Relaxed surfaces of FeMn3B2 (Fmm2)

Miller indices refer to the conventional cell with roughly a = 7.2 Å, b = 4.2 Å, c = 7.2 Å. A slab's termination, or an adsorbate's site, needn't be the most stable one. Unless it was free, the lattice is the bulk crystal's, which may come from another functional.

A (111) slab (16 B, 8 Fe and 24 Mn atoms), relaxed in r2SCAN with the first 20 atoms held:
48
Lattice="4.2844 0 0 2.1495 8.1505 0 0 0 26.3913" pbc="T T F"
B 3.182 2.309 10.692
B 4.256 6.384 10.692
Mn 1.055 2.806 10.956
Mn 2.13 6.881 10.956
Mn 4.265 0.958 12.097
Mn 5.34 5.033 12.097
B 2.107 1.463 12.345
B 3.182 5.538 12.345
Mn 3.214 3.35 12.638
Mn 4.289 7.425 12.638
Fe 1.093 2.779 13.753
Fe 2.168 6.855 13.753
B 1.032 0.616 13.998
B 2.107 4.691 13.998
Mn 3.19 1.113 14.263
Mn 4.265 5.188 14.263
Mn 3.19 3.34 15.403
Mn 4.265 7.415 15.403
B 1.032 3.845 15.651
B 2.107 7.92 15.651
Fe 4.288 1.999 7.202
Fe 5.363 6.075 7.202
Mn 2.062 0.391 7.538
Mn 3.137 4.467 7.538
B 5.211 3.91 7.556
B 6.286 7.985 7.556
Mn 2.153 2.612 8.769
Mn 3.228 6.687 8.769
B 4.292 3.18 9.016
B 5.367 7.255 9.016
Mn 4.293 0.984 9.357
Mn 5.368 5.06 9.357
Fe 2.168 0.397 10.449
Fe 3.243 4.472 10.449
Mn 1.056 1.661 15.945
Mn 2.131 5.737 15.945
Fe 3.21 1.062 17.016
Fe 4.285 5.137 17.016
B 4.19 2.984 17.375
B 5.265 7.059 17.375
Mn 2.092 3.537 17.579
Mn 3.166 7.613 17.579
Mn 1.073 1.705 18.804
B 3.255 2.196 18.758
Mn 2.148 5.78 18.804
B 4.329 6.271 18.758
Mn 3.176 0.03 19.344
Mn 4.251 4.106 19.344

A (113) slab (24 B, 12 Fe and 36 Mn atoms), relaxed in r2SCAN with the first 24 atoms held:
72
Lattice="7.4293 0 0 3.7188 7.5644 0 0 0 25.5798" pbc="T T F"
B 7.462 1.288 11.249
B 9.322 5.07 11.249
Mn 3.739 0.753 11.423
Mn 5.598 4.535 11.423
Fe 3.097 3.347 11.819
Mn 8.063 3.341 11.796
Fe 4.956 7.13 11.819
Mn 9.923 7.123 11.796
Mn 5.598 2.135 12.132
Mn 7.457 5.917 12.132
B 1.892 1.591 12.276
B 3.752 5.374 12.276
B 3.752 1.895 13.304
B 5.611 5.677 13.304
Mn 7.457 1.36 13.478
Mn 9.317 5.142 13.478
Mn 2.494 0.165 13.851
Fe 4.956 0.172 13.873
Mn 4.353 3.947 13.851
Fe 6.816 3.954 13.873
Mn 1.888 2.742 14.187
Mn 3.747 6.524 14.187
B 5.611 2.198 14.331
B 7.471 5.98 14.331
Mn 5.484 3.373 7.289
Mn 7.343 7.155 7.289
B 0.115 0.019 7.365
B 1.974 3.801 7.365
Mn 8.032 2.133 7.508
Mn 9.891 5.916 7.508
Fe 3.078 2.083 7.798
Fe 4.937 5.865 7.798
B 1.688 0.335 8.036
Mn 5.636 0.892 7.982
B 3.548 4.117 8.036
Mn 7.495 4.674 7.982
B 3.88 0.715 9.285
B 5.739 4.497 9.285
Mn 7.419 0.12 9.451
Mn 9.278 3.902 9.451
Fe 6.821 2.702 9.734
Mn 4.355 2.788 9.717
Fe 8.681 6.484 9.734
Mn 6.214 6.57 9.717
Mn 1.887 1.502 10.029
Mn 3.746 5.284 10.029
B 5.554 0.973 10.211
B 7.413 4.755 10.211
B 7.525 2.501 15.384
B 9.384 6.283 15.384
Mn 3.747 1.974 15.571
Mn 5.606 5.757 15.571
Mn 6.214 0.801 15.914
Mn 8.073 4.583 15.914
Fe 1.261 0.711 15.978
Fe 3.12 4.493 15.978
Mn 5.638 3.356 16.161
Mn 7.498 7.138 16.161
B 1.782 2.763 16.307
B 3.642 6.546 16.307
B 3.988 3.139 17.523
B 5.847 6.921 17.523
Mn 7.435 2.611 17.612
Mn 9.294 6.393 17.612
Fe 5.029 1.362 18.033
Mn 2.543 1.453 18.034
Fe 6.888 5.144 18.033
Mn 4.402 5.236 18.034
B 5.574 3.438 18.233
B 7.433 7.22 18.233
Mn 0.129 0.145 18.287
Mn 1.989 3.927 18.287

A (110) slab (24 B, 12 Fe and 36 Mn atoms), relaxed in r2SCAN:
72
Lattice="7.4166 0 0 0 8.4291 0 0 0 24.7887" pbc="T T F"
Mn 3.676 0.835 7.105
Mn 3.676 5.049 7.105
Mn 6.118 1.99 7.617
Mn 6.118 6.204 7.617
Fe 1.417 1.959 7.807
Fe 1.417 6.173 7.807
B 1.893 4.062 7.936
B 1.893 8.276 7.936
B 5.464 4.09 7.964
B 5.464 8.304 7.964
Mn 3.689 3.007 8.442
Mn 3.689 7.222 8.442
Mn 7.407 4.084 8.78
Mn 7.407 8.298 8.78
B 5.521 3.114 9.506
B 5.521 7.329 9.506
B 1.853 3.106 9.569
B 1.853 7.321 9.569
Mn 2.499 0.969 9.695
Fe 4.968 0.999 9.67
Mn 2.499 5.183 9.695
Fe 4.968 5.214 9.67
Mn 7.401 2.03 10.181
Mn 7.401 6.245 10.181
Mn 3.708 2.99 10.857
Mn 3.708 7.205 10.857
Mn 6.206 4.034 11.43
Mn 6.206 8.249 11.43
B 1.822 1.918 11.544
B 5.552 1.908 11.546
Fe 1.27 4.03 11.469
B 1.822 6.132 11.544
B 5.552 6.122 11.546
Fe 1.27 8.244 11.469
Mn 3.702 0.927 12.127
Mn 3.702 5.142 12.127
Mn 7.41 1.883 12.662
Mn 7.41 6.098 12.662
B 1.844 0.903 13.243
B 5.531 0.893 13.244
B 1.844 5.117 13.243
B 5.531 5.107 13.244
Fe 4.978 2.995 13.319
Fe 4.978 7.21 13.319
Mn 2.498 2.991 13.359
Mn 2.498 7.206 13.359
Mn 0 4.035 13.932
Mn 0 8.249 13.932
Mn 3.693 0.78 14.608
Mn 3.693 4.995 14.608
Fe 1.259 1.811 15.118
Mn 6.207 1.842 15.094
Fe 1.259 6.026 15.118
Mn 6.207 6.056 15.094
B 5.562 3.919 15.219
B 5.562 8.134 15.219
B 1.812 3.911 15.282
B 1.812 8.125 15.282
Mn 3.699 2.941 16.009
Mn 3.699 7.156 16.009
Mn 7.398 4.018 16.347
Mn 7.398 8.233 16.347
B 1.756 2.936 16.824
B 1.756 7.15 16.824
B 5.601 2.963 16.853
B 5.601 7.178 16.853
Fe 5.125 0.852 16.982
Fe 5.125 5.066 16.982
Mn 2.409 0.821 17.172
Mn 2.409 5.035 17.172
Mn 7.384 1.976 17.684
Mn 7.384 6.19 17.684

A (311) slab (24 B, 12 Fe and 36 Mn atoms), relaxed in r2SCAN with the first 24 atoms held:
72
Lattice="4.2844 0 0 2.1641 13.2973 0 0 0 25.4265" pbc="T T F"
B 3.182 2.267 11.193
B 2.121 8.916 11.193
Mn 1.079 5.315 11.373
Mn 4.303 11.964 11.373
Mn 4.265 0.396 11.74
Mn 1.055 2.566 11.67
Mn 3.205 7.045 11.74
Mn 4.279 9.215 11.67
Fe 3.243 4.266 12.056
Fe 2.182 10.915 12.056
B 2.107 0.711 12.207
B 5.331 7.359 12.207
B 4.256 5.803 13.22
B 3.196 12.451 13.22
Mn 3.214 2.202 13.4
Mn 2.154 8.851 13.4
Mn 2.13 6.102 13.696
Mn 5.354 12.75 13.696
Mn 1.055 3.932 13.767
Mn 4.279 10.58 13.767
Fe 1.093 1.153 14.083
Fe 4.317 7.801 14.083
B 3.182 4.246 14.233
B 2.121 10.895 14.233
Mn 2.15 4.989 7.199
Mn 5.374 11.638 7.199
B 4.239 1.85 7.307
B 3.178 8.499 7.307
Mn 2.115 2.26 7.437
Mn 5.339 8.908 7.437
Mn 4.367 6.614 7.638
Mn 3.307 13.263 7.638
B 3.32 0.49 7.884
B 2.259 7.139 7.884
Fe 4.314 3.79 7.992
Fe 3.254 10.439 7.992
B 0.911 5.241 9.229
B 4.136 11.889 9.229
Mn 4.312 1.807 9.406
Mn 3.252 8.455 9.406
Mn 3.122 5.716 9.589
Mn 2.062 12.364 9.589
Mn 2.141 3.487 9.678
Mn 5.365 10.135 9.678
Fe 2.193 0.699 9.984
Fe 5.418 7.348 9.984
B 4.262 3.878 10.16
B 3.202 10.526 10.16
B 2.088 2.638 15.294
B 5.312 9.287 15.294
Mn 4.26 5.758 15.477
Mn 3.2 12.406 15.477
Mn 3.259 0.792 15.82
Mn 4.241 3.025 15.769
Mn 2.199 7.441 15.82
Mn 3.181 9.673 15.769
Fe 2.144 4.658 16.046
Fe 5.369 11.306 16.046
B 1.164 1.276 16.18
B 4.388 7.924 16.18
B 3.061 6.023 17.506
B 6.285 12.671 17.506
Mn 2.127 2.656 17.553
Mn 5.352 9.305 17.553
Mn 5.238 6.552 17.747
Mn 4.178 13.201 17.747
Fe 4.32 1.397 18.086
Mn 4.274 4.254 18.099
B 2.128 4.727 18.117
Fe 3.259 8.046 18.086
Mn 3.214 10.903 18.099
B 5.352 11.376 18.117

A (010) slab (20 B, 10 Fe and 30 Mn atoms), relaxed in r2SCAN:
60
Lattice="7.2548 0 0 0 7.4166 0 0 0 25.0093" pbc="T T F"
B 1.677 1.875 7.559
B 1.951 5.583 7.559
Mn 3.638 1.259 8.1
Mn 7.244 4.967 8.1
Mn 5.975 0.038 8.15
Mn 2.279 3.691 8.215
Mn 4.907 3.747 8.15
Mn 1.349 7.399 8.215
Fe 7.185 2.409 8.313
Fe 3.697 6.118 8.313
B 1.813 1.864 9.395
B 5.436 1.868 9.373
B 1.814 5.573 9.395
B 5.446 5.576 9.373
Mn 2.426 0.008 10.344
Fe 3.63 2.455 10.334
Mn 1.201 3.716 10.344
Fe 7.252 6.163 10.334
Mn 4.844 0.012 10.351
Mn 7.251 1.18 10.36
Mn 6.038 3.72 10.351
Mn 3.631 4.888 10.36
B 1.818 1.873 11.303
B 5.435 1.873 11.305
B 1.81 5.581 11.303
B 5.447 5.582 11.305
Mn 1.278 0.01 12.503
Mn 5.977 0.01 12.506
Mn 3.627 1.26 12.505
Fe 0 2.412 12.505
Mn 2.35 3.718 12.503
Mn 4.905 3.718 12.506
Mn 0 4.968 12.505
Fe 3.627 6.12 12.505
B 1.82 1.873 13.704
B 5.437 1.873 13.706
B 1.808 5.582 13.704
B 5.445 5.581 13.706
Mn 0.004 1.18 14.649
Mn 3.624 4.888 14.649
Mn 2.41 0.012 14.658
Mn 4.829 0.008 14.666
Fe 3.625 2.455 14.675
Mn 1.217 3.72 14.658
Mn 6.053 3.716 14.666
Fe 0.002 6.163 14.675
B 1.819 1.868 15.636
B 5.441 1.864 15.615
B 1.809 5.576 15.636
B 5.441 5.573 15.615
Fe 0.07 2.409 16.697
Fe 3.557 6.118 16.697
Mn 4.976 3.691 16.794
Mn 5.906 7.399 16.794
Mn 1.279 0.038 16.859
Mn 3.617 1.259 16.909
Mn 2.348 3.747 16.859
Mn 0.011 4.967 16.909
B 5.578 1.875 17.451
B 5.304 5.583 17.451

A (011) slab (12 B, 6 Fe and 18 Mn atoms, net moment 1.1 μB), relaxed in r2SCAN with the first 14 atoms held:
36
Lattice="4.2844 0 0 0 7.2548 0 0 0 24.8185" pbc="T T F"
Fe 1.093 0 10.249
Mn 2.139 3.627 10.855
Mn 3.19 1.251 11.463
B 1.032 1.814 11.454
B 1.032 5.441 11.454
Mn 3.19 6.003 11.463
Fe 0.018 3.627 12.107
Mn 1.064 0 12.712
B 4.242 1.814 13.311
Mn 2.115 2.376 13.32
Mn 2.115 4.879 13.32
B 4.242 5.441 13.311
Fe 3.228 0 13.964
Mn 4.274 3.627 14.569
Mn 4.188 3.627 7.143
Mn 0.997 1.326 7.71
Mn 0.997 5.928 7.71
B 3.075 1.891 7.992
B 3.075 5.363 7.992
Fe 2.073 3.627 8.438
Mn 3.193 0 8.851
B 2.155 1.814 9.59
B 2.155 5.441 9.59
Mn 0.002 2.397 9.652
Mn 0.002 4.858 9.652
Mn 1.024 1.244 15.135
Mn 1.024 6.01 15.135
B 3.135 1.802 15.2
B 3.135 5.452 15.2
Fe 2.159 3.627 15.97
Mn 3.291 0 16.412
B 2.2 1.741 16.806
B 2.2 5.514 16.806
Mn 0.009 2.29 17.126
Mn 0.009 4.965 17.126
Fe 1.206 0 17.485

A (001) slab (12 B, 6 Fe and 18 Mn atoms), relaxed in r2SCAN with the first 12 atoms held:
36
Lattice="4.2917 0 0 0 7.2548 0 0 0 24.1194" pbc="T T F"
Fe 2.146 0 10.848
Fe 0 3.627 10.848
B 1.073 1.814 11.399
B 3.219 1.814 11.399
B 1.073 5.441 11.399
B 3.219 5.441 11.399
Mn 0 0 12.057
Mn 2.146 3.627 12.057
Mn 2.146 1.251 13.271
Mn 0 2.376 13.271
Mn 0 4.879 13.271
Mn 2.146 6.003 13.271
Fe 0 0 7.201
Fe 2.146 3.627 7.201
B 1.073 1.814 7.771
B 3.219 1.814 7.771
B 1.073 5.441 7.771
B 3.219 5.441 7.771
Mn 2.146 0 8.322
Mn 0 3.627 8.322
Mn 0 1.244 9.587
Mn 2.146 2.383 9.587
Mn 2.146 4.872 9.587
Mn 0 6.01 9.587
Fe 0 0 14.577
Fe 2.146 3.627 14.577
B 1.073 1.814 15.078
B 3.219 1.814 15.078
B 1.073 5.441 15.078
B 3.219 5.441 15.078
Mn 2.146 0 15.819
Mn 0 3.627 15.819
Mn 0 1.275 16.964
Mn 2.146 2.352 16.964
Mn 2.146 4.903 16.964
Mn 0 5.979 16.964

A (013) slab (20 B, 10 Fe and 30 Mn atoms, net moment 0.3 μB), relaxed in r2SCAN with the first 24 atoms held:
60
Lattice="7.2548 0 0 0 7.4293 0 0 0 23.9786" pbc="T T F"
Mn 2.376 0.011 10.369
Mn 4.879 0.011 10.369
Mn 3.627 2.477 10.388
B 1.814 3.735 10.353
B 5.441 3.735 10.353
Fe 3.627 4.94 10.412
Mn 1.251 1.871 11.44
Mn 6.003 1.871 11.44
B 1.814 5.594 11.424
B 5.441 5.594 11.424
Mn 0 4.336 11.459
Fe 0 6.799 11.483
B 1.814 0.025 12.496
B 5.441 0.025 12.496
Mn 2.376 3.73 12.511
Mn 4.879 3.73 12.511
Mn 3.627 6.196 12.53
Fe 3.627 1.229 12.554
Mn 0 0.626 13.602
B 1.814 1.884 13.567
B 5.441 1.884 13.567
Fe 0 3.089 13.625
Mn 1.251 5.59 13.582
Mn 6.003 5.59 13.582
Mn 0 4.325 7.041
Mn 1.328 1.75 7.169
Mn 5.927 1.75 7.169
Fe 0 6.824 7.192
B 1.7 5.673 7.395
B 5.554 5.673 7.395
Mn 3.627 6.086 8.112
Mn 2.359 3.768 8.213
Mn 4.896 3.768 8.213
B 1.832 7.245 8.175
B 5.423 7.245 8.175
Fe 3.627 1.167 8.342
Mn 0 0.598 9.311
Fe 0 3.059 9.299
B 1.822 1.962 9.362
B 5.433 1.962 9.362
Mn 1.179 5.56 9.393
Mn 6.076 5.56 9.393
Mn 2.42 0.038 14.567
Mn 4.835 0.038 14.567
B 1.814 3.649 14.558
B 5.441 3.649 14.558
Mn 3.627 2.496 14.691
Fe 3.627 4.987 14.74
Mn 1.268 1.852 15.732
Mn 5.986 1.852 15.732
Mn 0 4.412 15.759
B 1.811 5.833 15.809
B 5.444 5.833 15.809
Fe 0 6.97 15.841
B 1.917 7.424 16.578
B 5.337 7.424 16.578
Fe 3.627 1.254 16.77
Mn 2.331 3.835 16.775
Mn 4.923 3.835 16.775
Mn 3.627 6.225 17.049

A (100) slab (8 B, 4 Fe and 12 Mn atoms, net moment 3.8 μB), relaxed in r2SCAN with the first 9 atoms held:
24
Lattice="4.2917 0 0 2.1459 3.7083 0 0 0 27.5382" pbc="T T F"
B 3.219 1.878 11.33
B 5.365 1.878 11.33
Mn 2.146 0.006 11.892
Mn 4.292 1.22 13.143
Fe 2.146 2.429 13.143
Mn 2.146 0.006 14.395
B 3.219 1.878 14.957
B 5.365 1.878 14.957
Mn 4.292 0.006 15.519
Mn 2.146 0.041 7.126
B 3.431 1.821 7.777
B 5.152 1.821 7.777
Mn 2.146 3.578 8.169
Mn 2.146 1.235 9.47
Fe 4.292 2.453 9.589
Mn 4.292 0.011 10.738
Mn 2.146 1.197 16.746
Fe 4.292 2.417 16.808
Mn 4.292 0.079 18.018
B 1.203 1.899 18.56
B 3.089 1.899 18.56
Mn 4.292 3.689 19.258
Mn 4.292 1.245 20.418
Fe 2.146 2.456 20.35

A (102) slab (16 B, 8 Fe and 24 Mn atoms, net moment 0.8 μB), relaxed in r2SCAN with the first 20 atoms held:
48
Lattice="4.2917 0 0 2.1459 8.1476 0 0 0 26.412" pbc="T T F"
B 3.219 7.242 10.682
B 5.365 7.242 10.682
Fe 4.292 0.96 11.017
Mn 4.292 3.66 10.954
Mn 2.146 0.409 12.093
Mn 4.292 5.889 12.093
B 1.073 2.324 12.333
B 3.219 2.324 12.333
Mn 2.146 6.89 12.605
Fe 2.146 4.189 12.668
Mn 4.292 0.971 13.744
Mn 4.292 3.639 13.744
B 3.219 5.554 13.984
B 5.365 5.554 13.984
Mn 2.146 1.973 14.256
Fe 4.292 7.419 14.319
Mn 2.146 4.201 15.395
Mn 2.146 6.869 15.395
B 1.073 0.636 15.635
B 3.219 0.636 15.635
Mn 4.292 4.108 7.03
Mn 4.292 7.111 7.028
B 1.276 0.887 7.573
B 3.015 0.887 7.573
Mn 2.146 5.343 7.675
Fe 2.146 2.723 7.868
Mn 2.146 7.693 8.691
Mn 4.292 2.083 8.78
B 3.345 4.004 9.087
B 5.239 4.004 9.087
Fe 4.292 5.939 9.307
Mn 2.146 0.458 9.455
Mn 2.146 5.324 10.425
Mn 2.146 2.692 10.461
Mn 4.292 5.183 15.91
Fe 4.292 2.519 15.994
Mn 4.292 7.42 16.893
Mn 2.146 1.908 17.07
B 1.18 3.884 17.273
B 3.111 3.884 17.273
Mn 4.292 0.212 17.602
Fe 2.146 5.755 17.68
Mn 4.292 2.482 18.673
Mn 4.292 5.119 18.744
B 3.402 7.051 18.752
B 5.182 7.051 18.752
Fe 2.146 0.72 19.199
Mn 2.146 3.527 19.333

A (201) slab (28 B, 14 Fe and 42 Mn atoms), relaxed in r2SCAN with the first 36 atoms held:
84
Lattice="4.2917 0 0 0 16.5124 0 0 0 24.6745" pbc="T T F"
Mn 0 5.974 10.399
Mn 2.146 14.23 10.399
Fe 2.146 0.444 10.458
Fe 0 8.7 10.458
B 1.073 4.078 10.7
B 3.219 4.078 10.7
B 1.073 12.334 10.7
B 3.219 12.334 10.7
Mn 0 2.149 11.017
Mn 2.146 7.614 10.989
Mn 2.146 10.405 11.017
Mn 0 15.871 10.989
Mn 2.146 2.643 12.028
Mn 0 10.899 12.028
Fe 2.146 5.369 12.087
Fe 0 13.625 12.087
B 1.073 0.747 12.329
B 3.219 0.747 12.329
B 1.073 9.003 12.329
B 3.219 9.003 12.329
Mn 0 4.283 12.619
Mn 0 7.074 12.647
Mn 2.146 12.539 12.619
Mn 2.146 15.33 12.647
Fe 0 2.038 13.717
Mn 2.146 7.568 13.657
Fe 2.146 10.294 13.717
Mn 0 15.824 13.657
B 1.073 5.671 13.959
B 3.219 5.671 13.959
B 1.073 13.928 13.959
B 3.219 13.928 13.959
Mn 2.146 0.952 14.248
Mn 0 9.208 14.248
Mn 2.146 3.742 14.276
Mn 0 11.999 14.276
Mn 2.146 4.346 7.013
Mn 0 12.602 7.013
Fe 2.146 7.225 7.145
Fe 0 15.482 7.145
B 1.276 2.452 7.599
B 3.015 2.452 7.599
B 0.87 10.708 7.599
B 3.422 10.708 7.599
Mn 2.146 0.495 7.733
Mn 0 6.063 7.719
Mn 0 8.751 7.733
Mn 2.146 14.319 7.719
Mn 0 1.148 8.681
Fe 0 3.727 8.681
Mn 2.146 9.404 8.681
Fe 2.146 11.984 8.681
B 1.201 7.467 9.065
B 3.091 7.467 9.065
B 0.945 15.723 9.065
B 3.346 15.723 9.065
Mn 2.146 5.452 9.342
Mn 0 13.708 9.342
Mn 2.146 2.699 9.501
Mn 0 10.956 9.501
Fe 0 6.933 15.216
Fe 2.146 15.189 15.216
Mn 0 4.272 15.353
Mn 2.146 12.528 15.353
B 0.897 2.271 15.618
B 3.394 2.271 15.618
B 1.248 10.528 15.618
B 3.043 10.528 15.618
Mn 0 0.32 15.991
Mn 2.146 5.941 16.026
Mn 2.146 8.576 15.991
Mn 0 14.197 16.026
Fe 2.146 3.557 16.814
Fe 0 11.813 16.814
Mn 2.146 1.007 16.887
Mn 0 9.263 16.887
B 0.875 7.308 17.05
B 3.417 7.308 17.05
B 1.271 15.564 17.05
B 3.021 15.564 17.05
Mn 0 2.514 17.705
Mn 0 5.393 17.684
Mn 2.146 10.77 17.705
Mn 2.146 13.65 17.684
